Relaxed structures from a DFT study of MoOCl4 adsorbed on Mo/Si-terminated tetragonal MoSi2(110)

They can include metastable forms and reference structures, such as a clean host or a free molecule. Learned potentials proposed many of the starting structures, and made any amorphous part.

A slab (Cl4Mo29OSi56), relaxed in rev-vdW-DF2 with the first 42 atoms held:
90
Lattice="12.0174 0 0 -6.0044 10.4182 0 0 0 25" pbc="T T F"
Si 10.746 0.245 6
Mo 8.155 0.744 6
Si 5.564 1.243 6
Si 3.021 1.733 6
Mo 0.43 2.232 6
Si 9.857 2.732 6
Si 7.314 3.222 6
Mo 4.723 3.721 6
Si 2.132 4.22 6
Si -0.411 4.71 6
Mo -3.002 5.209 6
Si 6.424 5.708 6
Si 3.881 6.198 6
Mo 1.29 6.697 6
Si -1.301 7.197 6
Si -3.844 7.686 6
Mo 5.583 8.186 6
Si 2.992 8.685 6
Si 0.449 9.175 6
Mo -2.142 9.674 6
Si -4.733 10.173 6
Mo 0 0 8.274
Si 9.426 0.499 8.274
Si 6.884 0.989 8.274
Mo 4.293 1.488 8.274
Si 1.702 1.988 8.274
Si -0.841 2.477 8.274
Mo 8.585 2.977 8.274
Si 5.994 3.476 8.274
Si 3.451 3.966 8.274
Mo 0.86 4.465 8.274
Si -1.731 4.964 8.274
Si 7.744 5.454 8.274
Mo 5.153 5.953 8.274
Si 2.562 6.452 8.274
Si 0.019 6.942 8.274
Mo -2.572 7.441 8.274
Si 6.854 7.941 8.274
Si 4.312 8.431 8.274
Mo 1.721 8.93 8.274
Si -0.871 9.429 8.274
Si -3.413 9.919 8.274
Mo 8.159 0.757 10.524
Mo 0.434 2.24 10.521
Mo 4.72 3.73 10.524
Mo -3.002 5.21 10.538
Mo 1.291 6.687 10.527
Mo 5.578 8.175 10.523
Mo -2.144 9.668 10.518
Si 10.74 0.238 10.569
Si 5.568 1.24 10.566
Si 3.019 1.735 10.567
Si 9.86 2.725 10.559
Si 7.308 3.217 10.562
Si 2.145 4.214 10.587
Si -0.395 4.707 10.553
Si 6.406 5.708 10.554
Si 3.867 6.2 10.588
Si -1.297 7.204 10.573
Si -3.843 7.695 10.57
Si 2.994 8.682 10.568
Si 0.448 9.176 10.561
Si -4.73 10.178 10.562
Mo 4.289 1.48 12.707
Mo 1.721 8.931 12.708
Mo -6.003 10.417 12.708
Si 9.393 0.491 12.84
Si 6.929 0.967 12.84
Si -0.814 2.425 12.782
Mo 8.593 3.019 12.833
Si 5.94 3.429 12.793
Mo 0.807 4.469 12.762
Si -1.687 4.99 12.761
Si 7.714 5.496 12.759
Mo 5.204 5.938 12.767
Si 0.066 6.975 12.803
Mo -2.575 7.423 12.817
Si 6.831 7.985 12.793
Si 4.334 8.412 12.848
Si -0.892 9.469 12.809
Si -3.39 9.95 12.815
Si 1.681 1.998 12.855
Si 3.469 3.965 12.873
Si 2.535 6.444 12.868
O 8.621 3.234 14.848
Mo 8.98 5.027 14.925
Cl -0.532 4.656 15.199
Cl 6.518 5.632 15.198
Cl -2.554 7.517 15.27
Cl 8.966 4.959 17.289

A slab (Cl4Mo29OSi56, net moment 0.6 μB), relaxed in rev-vdW-DF2 with the first 42 atoms held:
90
Lattice="12.0174 0 0 -6.0044 10.4182 0 0 0 25" pbc="T T F"
Si 10.746 0.245 6
Mo 8.155 0.744 6
Si 5.564 1.243 6
Si 3.021 1.733 6
Mo 0.43 2.232 6
Si 9.857 2.732 6
Si 7.314 3.222 6
Mo 4.723 3.721 6
Si 2.132 4.22 6
Si -0.411 4.71 6
Mo -3.002 5.209 6
Si 6.424 5.708 6
Si 3.881 6.198 6
Mo 1.29 6.697 6
Si -1.301 7.197 6
Si -3.844 7.686 6
Mo 5.583 8.186 6
Si 2.992 8.685 6
Si 0.449 9.175 6
Mo -2.142 9.674 6
Si -4.733 10.173 6
Mo 0 0 8.274
Si 9.426 0.499 8.274
Si 6.884 0.989 8.274
Mo 4.293 1.488 8.274
Si 1.702 1.988 8.274
Si -0.841 2.477 8.274
Mo 8.585 2.977 8.274
Si 5.994 3.476 8.274
Si 3.451 3.966 8.274
Mo 0.86 4.465 8.274
Si -1.731 4.964 8.274
Si 7.744 5.454 8.274
Mo 5.153 5.953 8.274
Si 2.562 6.452 8.274
Si 0.019 6.942 8.274
Mo -2.572 7.441 8.274
Si 6.854 7.941 8.274
Si 4.312 8.431 8.274
Mo 1.721 8.93 8.274
Si -0.871 9.429 8.274
Si -3.413 9.919 8.274
Mo 8.14 0.734 10.512
Mo 0.427 2.232 10.507
Mo 4.726 3.717 10.51
Si 2.127 4.221 10.546
Mo -3.002 5.208 10.507
Mo 5.595 8.179 10.549
Si 2.962 8.683 10.517
Mo -2.144 9.67 10.523
Si 10.752 0.277 10.556
Si 5.56 1.239 10.561
Si 3.017 1.733 10.558
Si 9.855 2.739 10.551
Si 7.303 3.22 10.557
Si -0.416 4.71 10.56
Si 6.423 5.706 10.575
Si 3.882 6.192 10.642
Mo 1.295 6.712 10.561
Si -1.303 7.199 10.577
Si -3.848 7.678 10.569
Si 0.439 9.175 10.6
Si -4.717 10.169 10.572
Si 4.253 8.629 12.586
Mo -0.015 0.066 12.743
Mo 4.287 1.499 12.709
Mo 8.577 2.969 12.693
Mo 0.858 4.462 12.701
Mo -2.605 7.427 12.723
Si 9.38 0.587 12.805
Si 6.883 0.993 12.819
Si 1.675 2.012 12.81
Si -0.832 2.507 12.802
Si 5.987 3.434 12.808
Si 3.423 3.917 12.779
Si -1.756 4.953 12.818
Si 7.77 5.426 12.782
Mo 5.137 5.895 12.845
Si 0.003 6.922 12.847
Mo 1.761 8.959 12.824
Si -0.911 9.44 12.841
Si -3.4 9.937 12.839
Si 2.502 6.383 12.973
Si 6.921 8.037 13.013
O 6.019 7.263 14.25
Mo 3.97 7.608 14.772
Cl 5.031 9.996 15.053
Cl 4.304 5.203 15.161
Cl 1.833 8.729 15.318
Cl 4.486 7.676 17.073

A slab (Cl4Mo29OSi56), relaxed in rev-vdW-DF2 with the first 42 atoms held:
90
Lattice="12.0174 0 0 -6.0044 10.4182 0 0 0 25" pbc="T T F"
Si 10.746 0.245 6
Mo 8.155 0.744 6
Si 5.564 1.243 6
Si 3.021 1.733 6
Mo 0.43 2.232 6
Si 9.857 2.732 6
Si 7.314 3.222 6
Mo 4.723 3.721 6
Si 2.132 4.22 6
Si -0.411 4.71 6
Mo -3.002 5.209 6
Si 6.424 5.708 6
Si 3.881 6.198 6
Mo 1.29 6.697 6
Si -1.301 7.197 6
Si -3.844 7.686 6
Mo 5.583 8.186 6
Si 2.992 8.685 6
Si 0.449 9.175 6
Mo -2.142 9.674 6
Si -4.733 10.173 6
Mo 0 0 8.274
Si 9.426 0.499 8.274
Si 6.884 0.989 8.274
Mo 4.293 1.488 8.274
Si 1.702 1.988 8.274
Si -0.841 2.477 8.274
Mo 8.585 2.977 8.274
Si 5.994 3.476 8.274
Si 3.451 3.966 8.274
Mo 0.86 4.465 8.274
Si -1.731 4.964 8.274
Si 7.744 5.454 8.274
Mo 5.153 5.953 8.274
Si 2.562 6.452 8.274
Si 0.019 6.942 8.274
Mo -2.572 7.441 8.274
Si 6.854 7.941 8.274
Si 4.312 8.431 8.274
Mo 1.721 8.93 8.274
Si -0.871 9.429 8.274
Si -3.413 9.919 8.274
Si 5.54 1.253 10.513
Mo 0.439 2.236 10.509
Si 7.327 3.234 10.546
Mo 4.72 3.708 10.528
Mo -2.994 5.209 10.508
Mo 1.297 6.695 10.528
Mo 5.573 8.181 10.535
Mo -2.155 9.691 10.527
Si 10.744 0.254 10.572
Mo 8.167 0.755 10.555
Si 3.012 1.737 10.587
Si 9.872 2.733 10.556
Si 2.134 4.221 10.551
Si -0.416 4.72 10.565
Si 6.414 5.725 10.569
Si 3.877 6.199 10.585
Si -1.304 7.194 10.566
Si -3.852 7.692 10.559
Si 3.005 8.687 10.591
Si 0.446 9.139 10.569
Si -4.743 10.172 10.569
Si 6.726 0.782 12.602
Mo 11.99 0.028 12.72
Mo 0.863 4.453 12.696
Mo -2.595 7.446 12.706
Mo 4.327 1.489 12.817
Si 1.676 1.989 12.83
Si -0.801 2.5 12.764
Mo 8.563 3.03 12.764
Si 6.056 3.525 12.75
Si 3.41 3.962 12.797
Si -1.753 4.988 12.85
Si 7.785 5.467 12.768
Mo 5.183 5.907 12.784
Si 2.537 6.424 12.848
Si 0.035 6.906 12.848
Si 6.824 7.961 12.842
Mo 1.694 8.896 12.771
Si -0.961 9.343 12.823
Si -3.425 9.919 12.83
Si 4.339 8.405 12.869
Si 9.455 0.431 13.033
O 8.892 1.582 14.214
Mo 6.823 2.052 14.689
Cl 5.906 4.584 15.099
Cl 1.118 9.916 15.105
Cl 4.468 1.624 15.303
Cl 7.606 2.287 16.872

A slab (Cl4Mo29OSi56), relaxed in rev-vdW-DF2 with the first 42 atoms held:
90
Lattice="12.0174 0 0 -6.0044 10.4182 0 0 0 25" pbc="T T F"
Si 10.746 0.245 6
Mo 8.155 0.744 6
Si 5.564 1.243 6
Si 3.021 1.733 6
Mo 0.43 2.232 6
Si 9.857 2.732 6
Si 7.314 3.222 6
Mo 4.723 3.721 6
Si 2.132 4.22 6
Si -0.411 4.71 6
Mo -3.002 5.209 6
Si 6.424 5.708 6
Si 3.881 6.198 6
Mo 1.29 6.697 6
Si -1.301 7.197 6
Si -3.844 7.686 6
Mo 5.583 8.186 6
Si 2.992 8.685 6
Si 0.449 9.175 6
Mo -2.142 9.674 6
Si -4.733 10.173 6
Mo 0 0 8.274
Si 9.426 0.499 8.274
Si 6.884 0.989 8.274
Mo 4.293 1.488 8.274
Si 1.702 1.988 8.274
Si -0.841 2.477 8.274
Mo 8.585 2.977 8.274
Si 5.994 3.476 8.274
Si 3.451 3.966 8.274
Mo 0.86 4.465 8.274
Si -1.731 4.964 8.274
Si 7.744 5.454 8.274
Mo 5.153 5.953 8.274
Si 2.562 6.452 8.274
Si 0.019 6.942 8.274
Mo -2.572 7.441 8.274
Si 6.854 7.941 8.274
Si 4.312 8.431 8.274
Mo 1.721 8.93 8.274
Si -0.871 9.429 8.274
Si -3.413 9.919 8.274
Mo 8.158 0.755 10.533
Si 5.555 1.246 10.537
Mo 0.431 2.233 10.517
Si 7.318 3.221 10.547
Mo 4.715 3.709 10.527
Mo 9.017 5.189 10.525
Mo 1.295 6.701 10.527
Mo 5.577 8.181 10.53
Mo -2.139 9.696 10.529
Si 10.754 0.241 10.553
Si 3.015 1.74 10.581
Si 9.868 2.728 10.575
Si 2.123 4.223 10.558
Si -0.418 4.716 10.572
Si 6.42 5.721 10.575
Si 3.875 6.202 10.58
Si -1.301 7.195 10.562
Si -3.843 7.688 10.562
Si 2.998 8.681 10.584
Si 0.452 9.159 10.577
Si -4.728 10.171 10.565
Mo 0.007 0.004 12.71
Si 6.803 0.899 12.721
Si 6.001 3.532 12.728
Mo 0.853 4.464 12.715
Mo -2.572 7.445 12.707
Si 9.495 0.493 12.777
Mo 4.31 1.498 12.818
Si 1.656 1.983 12.825
Si -0.816 2.493 12.829
Mo 8.536 2.966 12.82
Si 3.399 3.966 12.793
Si 7.79 5.508 12.802
Mo 5.166 5.921 12.769
Si 2.54 6.455 12.847
Si 0.05 6.936 12.837
Si 6.821 7.947 12.844
Mo 1.712 8.954 12.77
Si -0.92 9.381 12.816
Si -3.4 9.902 12.822
Si -1.77 4.97 12.852
Si 4.337 8.423 12.856
O 8.328 2.865 14.829
Mo 6.592 2.27 14.861
Cl 1.349 10.26 15.142
Cl 5.693 4.656 15.157
Cl 4.226 1.472 15.27
Cl 6.705 2.298 17.224
